Relaxed structures from a DFT study of the aqueous cleavage of the Si-Sb bond of SiH2(OH)-SbH2 (a cluster model of antimony-doped silicon) by OH⁻; 3 further explicit waters

They can include metastable forms and fragments. Learned potentials proposed many of the starting structures.

The reactants' complex (12 H, 5 O, 1 Sb and 1 Si atoms, charge -1, singlet), relaxed in B3LYP-D4 in a continuum of water:
19
pbc="F F F"
O -0.22 0.069 -0.804
Si 0.678 1.182 -1.549
Sb 2.086 2.708 0.043
O -0.877 0.468 1.726
O 0.368 -1.965 2.376
O -2.677 -0.552 -1.586
O 0.792 -2.328 -0.378
H -0.635 0.35 0.757
H -0.14 2.123 -2.379
H 1.677 0.576 -2.486
H 0.72 3.044 1.036
H 2.525 1.365 1.024
H -0.369 1.246 2.002
H 0.556 -2.212 1.443
H -0.073 -1.091 2.28
H -1.751 -0.299 -1.296
H -3.243 -0.298 -0.843
H 0.4 -1.423 -0.584
H 0.183 -2.964 -0.783

The products' complex (12 H, 5 O, 1 Sb and 1 Si atoms, charge -1, singlet), relaxed in B3LYP-D4 in a continuum of water:
19
pbc="F F F"
O -0.785 -1.241 -1.605
Si 0.081 -2.286 -0.633
Sb 0.184 2.552 -0.848
O 0.555 -1.659 0.76
O -2.712 0.197 -0.207
O 2.725 -0.162 0.847
O -1.003 0.085 1.917
H -1.52 -0.748 -1.166
H -0.774 -3.498 -0.415
H 1.216 -2.691 -1.514
H 1.426 1.513 -1.42
H 1.164 3.941 -1.126
H 1.899 -0.736 0.798
H -2.634 1.089 -0.58
H -2.151 0.224 0.613
H 2.457 0.671 0.43
H 0.762 2.425 0.766
H -0.507 0.918 1.894
H -0.382 -0.596 1.489

An intermediate (12 H, 5 O, 1 Sb and 1 Si atoms, charge -1, singlet), relaxed in B3LYP-D4 in a continuum of water:
19
pbc="F F F"
O -0.502 0.954 2.194
Si -1.077 0.606 0.595
Sb -1.842 -0.015 -2.322
O 1.398 1.685 -2.566
O 1.797 -1.681 -0.009
O 0.46 0.807 -0.09
O 1.391 -1.085 2.784
H -1.193 1.012 2.87
H -2.09 1.671 0.436
H -1.563 -0.774 0.794
H -3.35 -0.758 -1.9
H -1.071 -1.565 -2.351
H 0.693 1.56 -3.219
H 1.221 -2.384 -0.347
H 1.321 -0.849 -0.218
H 1.004 1.364 -1.724
H 1.091 1.204 0.536
H 0.734 -0.365 2.665
H 1.577 -1.387 1.87

An intermediate (12 H, 5 O, 1 Sb and 1 Si atoms, charge -1, singlet), relaxed in B3LYP-D4 in a continuum of water:
19
pbc="F F F"
O 1.67 -1.677 -0.137
Si 0.247 -2.336 0.352
Sb -2.654 0.46 -1.339
O -0.743 -1.234 1.094
O 0.552 2.324 0.093
O 0.577 0.817 2.408
O 1.414 0.464 -1.739
H 1.624 -0.9 -0.762
H -0.484 -2.922 -0.797
H 0.593 -3.358 1.36
H -2.068 2.076 -1.1
H -1.433 0.188 -2.54
H -1.331 -0.704 0.468
H 1.185 1.17 -1.081
H 0.573 1.843 0.957
H 0.065 0.059 2.04
H 0.02 1.178 3.115
H 0.568 0.306 -2.195
H -0.376 2.244 -0.197
